Relaxed structures from a DFT study of La on Hf's site in HfZrO4 (P-1)

They can include metastable forms and reference structures, such as a clean host or a free molecule. Learned potentials proposed many of the starting structures, and made any amorphous part.

A periodic cell (Hf11LaO48Zr12, charge -1), relaxed in r2SCAN:
72
Lattice="-6.0065 5.1987 -5.2178 -6.0416 -5.2094 -5.2139 -3.3502 0.0228 10.493" pbc="T T T"
O -8.498 -0.883 -6.943
Zr -10.256 0.181 -6.701
Hf -7.364 -2.403 -6.289
Hf -7.337 2.829 -6.298
O -9.089 1.773 -6.049
O -10.928 -1.287 -5.293
O -6.375 -4.005 -5.193
O -6.276 1.329 -5.09
O -11.382 1.282 -5.047
O -8.087 3.466 -4.408
O -8.1 -1.782 -4.35
Hf -9.834 -2.817 -4.103
Hf -9.824 2.407 -4.124
Zr -12.056 -0.222 -3.666
Zr -6.966 -0.184 -3.672
O -8.667 0.887 -3.419
O -10.471 -1.362 -2.692
O -5.308 3.831 -2.698
O -5.466 -1.212 -2.542
O -10.94 1.358 -2.486
O -5.837 1.388 -2.482
O -5.923 -3.916 -2.354
O -2.52 -0.868 -1.796
O -7.62 4.319 -1.779
O -12.761 -0.868 -1.737
O -7.734 -0.894 -1.747
Zr -14.494 0.247 -1.474
Zr -9.396 0.221 -1.476
Zr -4.253 0.231 -1.491
Hf -6.463 2.818 -1.063
Hf -6.493 -2.375 -1.032
O -8.217 -3.435 -0.777
O -8.18 1.744 -0.786
O -3.082 1.787 -0.815
O -10.038 -1.284 -0.073
O -4.894 -1.267 -0.051
O -10.49 1.273 0.147
O -5.377 1.279 0.14
O -12.308 -1.813 0.886
O -7.216 -1.748 0.869
O -7.182 3.438 0.852
Hf -8.95 -2.806 1.125
Hf -8.94 2.415 1.108
Zr -0.872 -0.214 1.524
Zr -11.145 -0.241 1.587
Zr -6.034 -0.199 1.562
O -7.813 -4.375 1.767
O -7.775 0.879 1.807
O -2.634 0.86 1.785
O -12.899 0.647 1.871
O -9.552 -1.35 2.54
O -4.437 -1.345 2.52
O -9.545 3.869 2.557
O -10.076 -3.807 2.745
O -4.935 1.365 2.749
O -10.076 1.386 2.769
O -6.738 -0.827 3.493
Zr -3.322 0.237 3.722
Zr -8.497 0.267 3.742
Hf -5.525 -2.363 4.122
Hf -5.567 2.819 4.171
O -7.234 -3.448 4.271
O -7.302 1.775 4.445
O -3.853 -1.247 5.101
O -9.269 -1.126 5.117
O -9.086 3.937 5.175
O -4.482 1.293 5.352
O -6.035 -1.735 6.02
La -8 -2.707 6.42
Hf -8.036 2.409 6.369
Zr -5.084 -0.163 6.782
O -6.904 0.829 7.034

A periodic cell (Hf11LaO48Zr12, charge +1), relaxed in r2SCAN:
72
Lattice="-6.0065 5.1987 -5.2178 -6.0416 -5.2094 -5.2139 -3.3502 0.0228 10.493" pbc="T T T"
O -8.603 -0.747 -7.145
Zr -10.363 0.13 -6.546
Hf -7.425 -2.355 -6.327
Hf -7.387 2.8 -6.295
O -9.154 1.765 -6.11
O -6.375 -3.956 -5.194
O -10.964 -1.288 -5.237
O -6.292 1.311 -5.1
O -11.408 1.28 -4.99
O -8.179 -1.675 -4.451
O -8.117 3.473 -4.411
Hf -9.841 -2.807 -4.082
Hf -9.838 2.425 -4.108
Zr -6.992 -0.163 -3.678
Zr -12.087 -0.221 -3.589
O -8.674 0.91 -3.41
O -10.493 -1.353 -2.669
O -5.247 3.899 -2.708
O -5.499 -1.17 -2.507
O -5.842 1.426 -2.48
O -5.78 -3.925 -2.355
O -10.922 1.394 -2.437
O -12.823 -0.975 -1.757
O -7.773 -0.955 -1.792
O -2.528 -0.845 -1.762
O -7.593 4.32 -1.808
Zr -9.376 0.216 -1.48
Zr -4.26 0.246 -1.463
Zr -14.536 0.15 -1.39
Hf -6.489 -2.35 -0.993
Hf -6.486 2.812 -1.045
O -8.147 1.719 -0.754
O -3.119 1.844 -0.838
O -8.143 -3.495 -0.692
O -10.037 -1.288 -0.068
O -4.907 -1.262 -0.024
O -10.417 1.277 0.155
O -5.375 1.285 0.177
O -13.005 0.538 0.397
O -7.217 3.497 0.844
O -12.298 -1.836 0.925
O -7.246 -1.687 0.856
Hf -8.93 -2.826 1.166
Hf -8.908 2.414 1.153
Zr -11.081 -0.262 1.471
Zr -0.874 -0.213 1.508
Zr -6.03 -0.203 1.594
O -2.576 0.937 1.819
O -7.742 0.907 1.883
O -7.754 -4.264 1.966
O -9.593 -1.337 2.523
O -4.404 -1.311 2.541
O -9.543 3.876 2.599
O -10.088 -3.813 2.782
O -4.915 1.348 2.782
O -10.109 1.366 2.753
O -6.777 -0.973 3.536
Zr -3.278 0.266 3.736
Zr -8.506 0.264 3.762
Hf -5.361 -2.302 4.177
Hf -5.572 2.785 4.19
O -7.029 -3.651 4.509
O -7.284 1.712 4.495
O -9.281 -1.152 5.116
O -3.821 -1.234 5.114
O -9.144 3.887 5.199
O -4.446 1.291 5.383
O -5.946 -1.817 6.114
Hf -8.04 2.395 6.387
La -8.003 -2.602 6.471
Zr -5.096 -0.142 6.823
O -6.932 0.786 7.043

A periodic cell (Hf23LaO96Zr24, charge -1), relaxed in r2SCAN:
144
Lattice="4.2063 -10.4216 -5.2528 -4.2767 -10.3946 5.2606 -6.9153 -0.0147 -10.4522" pbc="T T T"
Zr -3.59 -10.647 -14.176
O -2.586 -9.148 -12.84
O -4.351 -11.326 -12.257
O -4.419 -6.128 -12.244
Zr -0.906 -10.243 -11.972
Hf -3.162 -12.82 -11.552
Hf -3.168 -7.601 -11.52
O -4.886 -13.879 -11.262
O -4.885 -8.685 -11.249
O -6.723 -11.684 -10.557
O -1.579 -11.717 -10.572
O -6.655 -1.309 -10.556
O -6.722 -6.495 -10.549
O -2.034 -9.146 -10.312
O -3.899 -12.17 -9.643
O -3.895 -6.962 -9.636
Hf -5.631 -13.23 -9.353
Hf -5.618 -8.043 -9.365
Hf -0.476 -8.032 -9.383
Hf -5.588 -2.831 -9.365
La -5.599 -18.351 -9.304
Zr -7.924 -15.799 -8.901
Zr -2.674 -15.809 -8.944
Zr -7.851 -10.642 -8.926
Zr -2.703 -10.642 -8.939
Zr -7.839 -5.434 -8.914
Zr -2.677 -5.444 -8.938
O -4.48 -14.784 -8.674
O 0.688 -9.556 -8.694
O -4.422 -9.545 -8.662
O -4.417 -4.356 -8.672
O -1.113 -11.771 -7.963
O -6.242 -6.57 -7.957
O -1.09 -6.581 -7.958
O -6.246 -11.757 -7.948
O -6.232 -1.395 -7.929
O -6.427 -16.82 -7.775
O -6.775 -14.218 -7.708
O -1.613 -14.249 -7.719
O -6.713 -9.07 -7.747
O -1.603 -9.065 -7.719
O -6.729 -3.867 -7.71
O -3.475 -16.507 -7.043
O -8.57 -11.302 -7.012
O -3.415 -11.287 -7.013
O 1.711 -11.275 -7.034
O -8.552 -6.065 -6.99
O -3.376 -6.077 -7.022
Zr -0.026 -10.192 -6.753
Zr -5.196 -15.39 -6.723
Zr -5.153 -10.198 -6.74
Zr -5.116 -4.978 -6.744
Hf -7.325 -7.589 -6.352
Hf -2.288 -18.004 -6.33
Hf -7.406 -12.793 -6.292
Hf -2.254 -12.797 -6.307
Hf -2.232 -7.604 -6.309
O -9.027 -8.691 -6.201
O -4.021 -19.064 -6.058
O 1.127 -8.645 -6.066
O -9.128 -13.877 -6.009
O -3.972 -13.867 -6.035
O -3.946 -8.678 -6.036
O -3.931 -3.47 -6.02
O -0.718 -16.892 -5.355
O -5.646 -6.466 -5.376
O -5.835 -16.899 -5.284
O -5.811 -11.705 -5.332
O -0.689 -11.688 -5.342
O -0.669 -6.483 -5.339
O -6.294 -14.346 -5.099
O -1.168 -14.336 -5.111
O -6.267 -9.149 -5.122
O -1.157 -9.14 -5.107
O -6.261 -3.916 -5.101
O -1.131 -3.935 -5.111
O -7.839 -6.94 -4.466
O -3.028 -17.358 -4.427
O -8.107 -12.212 -4.371
O -3.005 -12.155 -4.406
O 2.12 -12.147 -4.432
O -2.973 -6.968 -4.399
O 2.125 -6.965 -4.417
O -2.956 -1.766 -4.388
Hf -4.727 -13.228 -4.132
Hf 0.397 -13.214 -4.147
Hf -4.726 -8.008 -4.147
Hf 0.411 -8.024 -4.138
Hf -4.684 -2.81 -4.124
Zr -1.84 -15.84 -3.712
Zr -6.927 -10.659 -3.67
Zr -1.824 -10.625 -3.702
Zr -1.803 -5.431 -3.704
O 1.554 -14.736 -3.456
O -3.57 -14.741 -3.43
O -8.667 -9.765 -3.363
O 1.573 -9.55 -3.447
O -3.559 -9.539 -3.431
O -3.54 -4.345 -3.425
O -0.262 -16.964 -2.752
O -5.335 -11.781 -2.701
O -0.243 -11.766 -2.725
O -0.238 -6.564 -2.726
O -5.337 -6.549 -2.706
O -0.77 -19.441 -2.542
O -5.867 -14.261 -2.477
O -0.752 -14.249 -2.495
O -0.73 -9.051 -2.493
O -5.86 -9.042 -2.495
O -0.731 -3.834 -2.492
O -2.575 -16.487 -1.801
O -2.539 -11.263 -1.773
O -2.515 -6.06 -1.768
O -7.618 -11.294 -1.699
Zr -4.286 -15.392 -1.499
Zr 0.826 -15.362 -1.529
Zr -4.275 -10.174 -1.508
Zr 0.858 -10.19 -1.523
Zr -4.241 -4.972 -1.492
Zr 0.843 -4.98 -1.502
Hf -1.409 -18.001 -1.089
Hf -1.378 -12.79 -1.072
Hf -1.359 -7.593 -1.076
Hf -1.333 -2.37 -1.075
Hf -6.479 -12.807 -1.046
O -3.1 -13.863 -0.793
O -3.095 -8.64 -0.817
O -3.062 -3.438 -0.797
O 0.032 -16.752 -0.169
O -4.927 -11.675 -0.082
O -0.416 -19.612 0.015
O -0.299 -14.273 0.139
O -5.413 -9.121 0.112
O -0.286 -9.124 0.117
O -0.262 -3.922 0.129
O -2.127 -12.153 0.823
O -2.115 -6.947 0.832
Hf -3.858 -13.198 1.114
Hf -3.84 -8.012 1.096
Zr -6.058 -10.609 1.547
O -2.698 -9.572 1.746
O -2.717 -14.716 1.824
O -4.481 -11.746 2.532
Zr -3.386 -10.158 3.713

A periodic cell (Hf23LaO96Zr24, charge +1), relaxed in r2SCAN:
144
Lattice="4.2063 -10.4216 -5.2528 -4.2767 -10.3946 5.2606 -6.9153 -0.0147 -10.4522" pbc="T T T"
Zr -3.592 -10.658 -14.189
O -2.435 -9.17 -12.858
O -4.317 -11.332 -12.261
O -4.441 -6.149 -12.253
Zr -1.003 -10.305 -11.833
Hf -3.188 -12.85 -11.54
Hf -3.172 -7.585 -11.504
O -4.878 -13.917 -11.252
O -4.843 -8.72 -11.235
O -6.715 -11.704 -10.555
O -6.699 -1.372 -10.558
O -1.614 -11.729 -10.528
O -6.718 -6.517 -10.545
O -2.043 -9.163 -10.28
O -3.907 -12.191 -9.628
O -3.891 -6.95 -9.645
Hf -5.611 -8.045 -9.376
Hf -0.481 -8.023 -9.379
Hf -5.588 -2.849 -9.362
La -5.577 -18.259 -9.261
Hf -5.643 -13.237 -9.348
Zr -7.954 -15.793 -8.901
Zr -2.667 -15.798 -8.92
Zr -2.713 -10.66 -8.897
Zr -7.852 -10.647 -8.919
Zr -7.837 -5.457 -8.912
Zr -2.665 -5.438 -8.935
O -4.496 -14.829 -8.691
O 0.685 -9.55 -8.708
O -4.412 -9.543 -8.656
O -4.407 -4.353 -8.669
O -1.084 -6.582 -7.964
O -6.197 -6.534 -7.956
O -1.107 -11.792 -7.949
O -6.25 -11.744 -7.947
O -6.174 -1.349 -7.944
O -6.451 -16.812 -7.755
O -1.607 -14.27 -7.709
O -6.769 -14.218 -7.715
O -1.594 -9.068 -7.71
O -6.693 -9.032 -7.739
O -6.727 -3.853 -7.708
O -8.608 -11.398 -7.069
O 1.693 -11.314 -7.068
O -3.47 -16.502 -7.035
O -3.404 -11.292 -6.995
O -8.566 -6.2 -6.955
O -3.35 -6.047 -7.012
Zr -5.123 -10.191 -6.76
Zr -0.026 -10.201 -6.753
Zr -5.079 -4.942 -6.753
Zr -5.186 -15.389 -6.716
Hf -2.296 -18.023 -6.345
Hf -7.415 -12.828 -6.301
Hf -2.234 -12.814 -6.294
Hf -2.213 -7.598 -6.31
Hf -7.15 -7.527 -6.33
O -4.07 -19.072 -6.163
O 1.147 -8.678 -6.053
O -3.95 -3.394 -6.058
O -9.122 -13.908 -5.986
O -3.969 -13.864 -6.042
O -8.82 -8.877 -5.989
O -3.926 -8.659 -6.047
O -5.617 -6.446 -5.384
O -5.832 -16.906 -5.282
O -0.719 -16.91 -5.349
O -5.81 -11.707 -5.347
O -0.678 -11.695 -5.331
O -0.651 -6.469 -5.34
O -6.286 -14.35 -5.101
O -1.17 -14.349 -5.1
O -6.188 -9.144 -5.142
O -1.146 -9.137 -5.102
O -6.24 -3.914 -5.089
O -1.167 -3.895 -5.141
O -8.77 -9.883 -4.894
O -3.012 -1.679 -4.49
O -3.035 -17.387 -4.45
O -8.096 -12.226 -4.358
O -3.002 -12.159 -4.406
O 2.106 -12.148 -4.43
O -7.741 -7.035 -4.394
O -2.953 -6.957 -4.402
O 2.127 -6.957 -4.434
Hf -4.705 -13.25 -4.139
Hf 0.397 -13.237 -4.13
Hf -4.678 -8 -4.133
Hf 0.418 -8.027 -4.134
Hf -4.67 -2.817 -4.108
Zr -6.853 -10.677 -3.81
Zr -1.841 -15.867 -3.713
Zr -1.809 -10.634 -3.702
Zr -1.788 -5.419 -3.715
O -3.569 -14.761 -3.437
O 1.579 -14.749 -3.416
O -3.542 -9.526 -3.422
O 1.615 -9.526 -3.423
O -3.524 -4.325 -3.428
O -5.367 -11.758 -2.75
O -0.256 -16.984 -2.739
O -0.234 -11.773 -2.719
O -5.325 -6.559 -2.697
O -0.234 -6.565 -2.728
O -0.764 -19.473 -2.527
O -0.743 -14.267 -2.493
O -5.864 -14.233 -2.485
O -5.894 -9.062 -2.534
O -0.708 -9.064 -2.49
O -0.739 -3.834 -2.504
O -7.722 -11.168 -1.918
O -2.578 -16.503 -1.808
O -2.556 -11.285 -1.801
O -2.518 -6.079 -1.784
Zr -4.289 -15.382 -1.499
Zr 0.817 -15.386 -1.522
Zr -4.268 -10.168 -1.52
Zr 0.868 -10.201 -1.516
Zr -4.239 -5.002 -1.481
Zr 0.829 -4.987 -1.5
Hf -1.412 -18.018 -1.089
Hf -1.377 -12.789 -1.079
Hf -6.52 -12.74 -1.107
Hf -1.357 -7.6 -1.078
Hf -1.365 -2.403 -1.078
O -3.092 -13.876 -0.79
O -3.068 -8.687 -0.775
O -3.065 -3.473 -0.771
O 0.063 -16.789 -0.144
O -4.954 -11.664 -0.119
O -0.36 -19.602 0.024
O -0.305 -14.29 0.133
O -5.411 -9.118 0.104
O -0.266 -9.136 0.117
O -0.268 -3.956 0.134
O -2.162 -12.097 0.78
O -2.123 -6.931 0.816
Hf -3.871 -13.191 1.086
Hf -3.83 -8.024 1.114
Zr -6.065 -10.594 1.538
O -2.718 -14.686 1.833
O -2.624 -9.475 1.896
O -4.474 -11.739 2.523
Zr -3.405 -10.271 3.755

A periodic cell (Hf11LaO48Zr12, charge +1), relaxed in r2SCAN:
72
Lattice="-6.0065 5.1987 -5.2178 -6.0416 -5.2094 -5.2139 -3.3502 0.0228 10.493" pbc="T T T"
O -8.496 -0.911 -6.936
Zr -10.236 0.186 -6.682
Hf -7.306 2.849 -6.278
Hf -7.319 -2.344 -6.181
O -9.034 1.751 -6.021
O -10.951 -1.293 -5.283
O -6.251 -3.935 -5.103
O -11.351 1.287 -5.058
O -6.265 1.356 -5.064
O -8.08 3.564 -4.443
O -8.119 -1.704 -4.337
Hf -9.758 2.413 -4.154
Hf -9.832 -2.778 -4.096
Zr -12.055 -0.224 -3.676
Zr -6.942 -0.151 -3.635
O -8.607 0.956 -3.347
O -10.463 -1.351 -2.679
O -5.34 3.877 -2.678
O -5.453 -1.188 -2.527
O -10.918 1.31 -2.546
O -5.845 -3.857 -2.372
O -5.827 1.421 -2.435
O -2.625 -0.966 -1.877
O -7.701 -0.877 -1.707
O -12.719 -0.85 -1.701
O -7.682 4.327 -1.748
Zr -9.371 0.197 -1.45
Zr -14.427 0.241 -1.401
Zr -4.302 0.26 -1.425
Hf -6.451 -2.368 -1.02
Hf -6.502 2.842 -1.033
O -3.003 1.724 -0.764
O -8.176 -3.426 -0.744
O -8.211 1.763 -0.723
O -10.005 -1.313 -0.04
O -4.881 -1.244 -0.035
O -10.504 1.235 0.145
O -5.379 1.309 0.173
O -12.292 -1.825 0.926
O -7.163 -1.744 0.905
O -7.258 3.482 0.87
Hf -8.877 -2.763 1.15
Hf -8.925 2.34 1.192
Zr -0.837 -0.142 1.544
Zr -11.116 -0.272 1.611
Zr -5.999 -0.186 1.581
O -7.782 -4.34 1.837
O -12.842 0.683 1.902
O -7.74 0.875 1.856
O -2.594 0.952 1.867
O -4.392 -1.342 2.514
O -9.511 -1.327 2.59
O -9.546 3.93 2.604
O -10.045 1.393 2.799
O -4.924 1.377 2.776
O -10.014 -3.744 2.851
O -6.711 -0.855 3.516
Zr -3.301 0.324 3.703
Zr -8.466 0.27 3.787
Hf -5.53 -2.473 3.926
Hf -5.553 2.825 4.208
O -7.201 -3.418 4.344
O -7.282 1.781 4.481
O -4.106 -1.394 5.177
O -9.194 -1.111 5.2
O -9.061 3.964 5.204
O -4.424 1.257 5.399
O -5.446 -1.585 5.862
Hf -8.056 2.455 6.391
La -7.773 -2.599 6.499
Zr -5.072 0.114 7.053
O -6.94 0.827 7.061

A periodic cell (Hf11LaO48Zr12, charge +1), relaxed in HSE06:
72
Lattice="-6.0065 5.1987 -5.2178 -6.0416 -5.2094 -5.2139 -3.3502 0.0228 10.493" pbc="T T T"
O -8.62 -0.735 -7.168
Zr -10.363 0.126 -6.542
Hf -7.429 -2.353 -6.331
Hf -7.39 2.802 -6.296
O -9.159 1.753 -6.104
O -6.364 -3.962 -5.193
O -10.968 -1.284 -5.238
O -6.291 1.304 -5.097
O -11.406 1.268 -4.987
O -8.18 -1.655 -4.466
O -8.117 3.49 -4.418
Hf -9.836 -2.809 -4.081
Hf -9.835 2.424 -4.109
Zr -6.994 -0.161 -3.677
Zr -12.091 -0.22 -3.583
O -8.653 0.92 -3.393
O -10.506 -1.344 -2.67
O -5.263 3.906 -2.707
O -5.505 -1.161 -2.513
O -5.829 1.416 -2.475
O -5.761 -3.932 -2.358
O -10.909 1.384 -2.434
O -12.834 -0.973 -1.76
O -7.786 -0.962 -1.813
O -2.543 -0.849 -1.775
O -7.608 4.313 -1.825
Zr -9.372 0.216 -1.484
Zr -4.26 0.243 -1.467
Zr -14.536 0.148 -1.39
Hf -6.494 -2.349 -0.997
Hf -6.487 2.813 -1.046
O -3.121 1.832 -0.835
O -8.143 -3.515 -0.684
O -8.145 1.701 -0.743
O -10.038 -1.278 -0.072
O -4.913 -1.257 -0.03
O -10.414 1.266 0.157
O -5.369 1.273 0.18
O -13.005 0.56 0.414
O -7.247 -1.671 0.846
O -7.217 3.513 0.842
O -12.281 -1.844 0.924
Hf -8.927 -2.832 1.168
Hf -8.907 2.412 1.154
Zr -11.084 -0.265 1.467
Zr -0.874 -0.213 1.51
Zr -6.035 -0.202 1.596
O -2.554 0.948 1.836
O -7.726 0.912 1.899
O -7.735 -4.254 1.991
O -9.607 -1.329 2.52
O -4.42 -1.301 2.534
O -9.555 3.89 2.598
O -10.077 -3.825 2.784
O -4.9 1.339 2.782
O -10.094 1.359 2.752
O -6.791 -0.973 3.519
Zr -3.274 0.26 3.731
Zr -8.503 0.263 3.758
Hf -5.371 -2.301 4.173
Hf -5.574 2.781 4.19
O -7.025 -3.682 4.542
O -7.289 1.701 4.499
O -3.826 -1.235 5.103
O -9.279 -1.146 5.112
O -9.146 3.897 5.199
O -4.439 1.278 5.383
O -5.953 -1.798 6.109
Hf -8.036 2.394 6.39
La -8.012 -2.593 6.462
Zr -5.104 -0.14 6.83
O -6.92 0.791 7.059

A periodic cell (Hf11LaO48Zr12, charge -1), relaxed in HSE06:
72
Lattice="-6.0065 5.1987 -5.2178 -6.0416 -5.2094 -5.2139 -3.3502 0.0228 10.493" pbc="T T T"
O -8.511 -0.889 -6.957
Zr -10.254 0.181 -6.707
Hf -7.361 -2.403 -6.285
Hf -7.339 2.831 -6.296
O -9.092 1.759 -6.046
O -10.926 -1.276 -5.299
O -6.366 -4.015 -5.19
O -6.273 1.322 -5.087
O -11.38 1.272 -5.046
O -8.096 -1.77 -4.352
O -8.086 3.48 -4.411
Hf -9.833 -2.818 -4.103
Hf -9.824 2.403 -4.127
Zr -12.057 -0.22 -3.668
Zr -6.965 -0.181 -3.672
O -8.651 0.888 -3.403
O -10.484 -1.349 -2.695
O -5.32 3.845 -2.703
O -5.474 -1.2 -2.549
O -10.926 1.346 -2.48
O -5.825 1.381 -2.479
O -5.906 -3.925 -2.359
O -12.774 -0.871 -1.754
O -7.744 -0.893 -1.763
O -2.539 -0.872 -1.811
O -7.633 4.317 -1.797
Zr -14.491 0.244 -1.476
Zr -9.392 0.218 -1.474
Zr -4.255 0.23 -1.492
Hf -6.462 2.821 -1.063
Hf -6.492 -2.374 -1.034
O -8.22 -3.448 -0.774
O -8.18 1.732 -0.784
O -3.084 1.772 -0.812
O -10.04 -1.274 -0.075
O -4.896 -1.258 -0.053
O -10.488 1.264 0.15
O -5.375 1.269 0.143
O -7.178 3.45 0.848
O -12.305 -1.802 0.884
O -7.212 -1.736 0.864
Hf -8.948 -2.806 1.125
Hf -8.938 2.413 1.106
Zr -0.875 -0.21 1.523
Zr -11.15 -0.241 1.587
Zr -6.037 -0.197 1.563
O -7.8 -4.376 1.781
O -7.761 0.881 1.824
O -2.621 0.861 1.802
O -12.877 0.66 1.89
O -9.565 -1.339 2.538
O -4.453 -1.336 2.519
O -9.559 3.88 2.554
O -10.065 -3.82 2.746
O -10.065 1.375 2.772
O -4.923 1.352 2.752
O -6.754 -0.828 3.477
Zr -3.319 0.233 3.722
Zr -8.498 0.264 3.741
Hf -5.534 -2.365 4.126
Hf -5.567 2.82 4.172
O -7.246 -3.463 4.281
O -7.306 1.761 4.449
O -3.858 -1.239 5.097
O -9.264 -1.119 5.118
O -9.09 3.947 5.171
O -4.479 1.281 5.357
O -6.039 -1.716 6.018
La -8 -2.709 6.425
Hf -8.036 2.41 6.369
Zr -5.09 -0.164 6.784
O -6.893 0.832 7.051

A periodic cell (Hf11LaO48Zr12, net moment 1 μB), relaxed in HSE06:
72
Lattice="-6.0065 5.1987 -5.2178 -6.0416 -5.2094 -5.2139 -3.3502 0.0228 10.493" pbc="T T T"
O -8.515 -0.898 -6.958
Zr -10.253 0.177 -6.711
Hf -7.354 -2.384 -6.254
Hf -7.335 2.834 -6.298
O -9.085 1.757 -6.054
O -10.95 -1.283 -5.302
O -6.316 -3.986 -5.16
O -11.378 1.267 -5.065
O -6.276 1.327 -5.089
O -8.104 -1.749 -4.355
O -8.084 3.507 -4.428
Hf -9.804 2.4 -4.152
Hf -9.84 -2.802 -4.112
Zr -12.07 -0.227 -3.681
Zr -6.96 -0.173 -3.666
O -8.639 0.902 -3.397
O -10.49 -1.349 -2.7
O -5.345 3.858 -2.701
O -5.463 -1.202 -2.557
O -10.929 1.325 -2.522
O -5.822 1.39 -2.473
O -5.88 -3.901 -2.387
O -7.73 -0.887 -1.754
O -2.567 -0.886 -1.826
O -7.675 4.319 -1.787
O -12.764 -0.862 -1.744
Zr -14.472 0.234 -1.458
Zr -9.388 0.2 -1.482
Zr -4.277 0.237 -1.475
Hf -6.494 2.824 -1.061
Hf -6.481 -2.376 -1.044
O -8.213 -3.446 -0.778
O -8.208 1.738 -0.771
O -3.066 1.754 -0.801
O -10.034 -1.294 -0.074
O -4.899 -1.251 -0.06
O -10.497 1.23 0.13
O -5.386 1.278 0.145
O -7.226 3.463 0.844
O -12.304 -1.814 0.892
O -7.196 -1.741 0.867
Hf -8.924 -2.789 1.125
Hf -8.954 2.373 1.134
Zr -0.87 -0.189 1.526
Zr -11.144 -0.258 1.587
Zr -6.034 -0.195 1.56
O -7.804 -4.369 1.794
O -7.76 0.873 1.828
O -2.619 0.891 1.824
O -12.866 0.668 1.884
O -4.443 -1.341 2.501
O -9.556 -1.341 2.551
O -9.559 3.896 2.571
O -10.059 -3.807 2.776
O -10.059 1.371 2.772
O -4.927 1.357 2.751
O -6.746 -0.845 3.482
Zr -8.489 0.259 3.748
Zr -3.325 0.271 3.696
Hf -5.538 -2.422 4.016
Hf -5.573 2.819 4.175
O -7.242 -3.445 4.291
O -7.309 1.763 4.452
O -3.98 -1.298 5.122
O -9.238 -1.119 5.142
O -9.086 3.954 5.178
O -4.46 1.272 5.364
O -5.829 -1.733 5.992
La -7.92 -2.68 6.434
Hf -8.05 2.422 6.369
Zr -5.077 -0.044 6.89
O -6.908 0.815 7.041

A periodic cell (Hf11LaO48Zr12, charge +1), relaxed in DD-RSH-CAM:
72
Lattice="-6.0065 5.1987 -5.2178 -6.0416 -5.2094 -5.2139 -3.3502 0.0228 10.493" pbc="T T T"
O -8.632 -0.748 -7.187
Zr -10.36 0.121 -6.535
Hf -7.432 -2.354 -6.333
Hf -7.393 2.8 -6.293
O -9.142 1.727 -6.074
O -6.354 -3.965 -5.191
O -10.976 -1.289 -5.246
O -6.279 1.305 -5.088
O -11.393 1.263 -4.977
O -8.192 -1.636 -4.484
O -8.126 3.509 -4.436
Hf -9.831 -2.81 -4.079
Hf -9.833 2.422 -4.108
Zr -7 -0.16 -3.679
Zr -12.094 -0.221 -3.582
O -8.634 0.941 -3.365
O -10.521 -1.34 -2.677
O -5.278 3.911 -2.712
O -5.517 -1.154 -2.52
O -5.814 1.416 -2.465
O -10.894 1.381 -2.427
O -5.741 -3.932 -2.347
O -12.845 -0.982 -1.77
O -7.801 -0.977 -1.833
O -2.565 -0.879 -1.802
O -7.621 4.296 -1.843
Zr -9.369 0.217 -1.481
Zr -4.259 0.241 -1.468
Zr -14.535 0.147 -1.39
Hf -6.501 -2.348 -0.999
Hf -6.491 2.811 -1.047
O -3.104 1.807 -0.811
O -8.131 -3.533 -0.666
O -8.132 1.681 -0.721
O -10.051 -1.275 -0.079
O -4.924 -1.264 -0.037
O -10.407 1.271 0.165
O -5.356 1.271 0.188
O -12.993 0.572 0.427
O -7.258 -1.655 0.827
O -7.225 3.529 0.827
O -12.287 -1.834 0.904
Hf -8.923 -2.834 1.169
Hf -8.903 2.413 1.154
Zr -11.086 -0.268 1.46
Zr -0.879 -0.215 1.511
Zr -6.038 -0.201 1.593
O -7.714 0.927 1.917
O -2.538 0.963 1.86
O -7.724 -4.243 2.009
O -9.621 -1.331 2.511
O -4.435 -1.299 2.526
O -9.568 3.897 2.593
O -10.065 -3.829 2.789
O -4.884 1.335 2.789
O -10.079 1.359 2.76
O -6.8 -0.978 3.491
Zr -3.27 0.257 3.735
Zr -8.499 0.263 3.757
Hf -5.377 -2.298 4.166
Hf -5.579 2.779 4.189
O -7.019 -3.694 4.548
O -7.282 1.684 4.516
O -3.832 -1.243 5.092
O -9.291 -1.145 5.103
O -9.155 3.898 5.195
O -4.428 1.278 5.39
O -5.981 -1.754 6.071
Hf -8.033 2.395 6.393
La -8.017 -2.592 6.456
Zr -5.107 -0.136 6.831
O -6.9 0.821 7.089
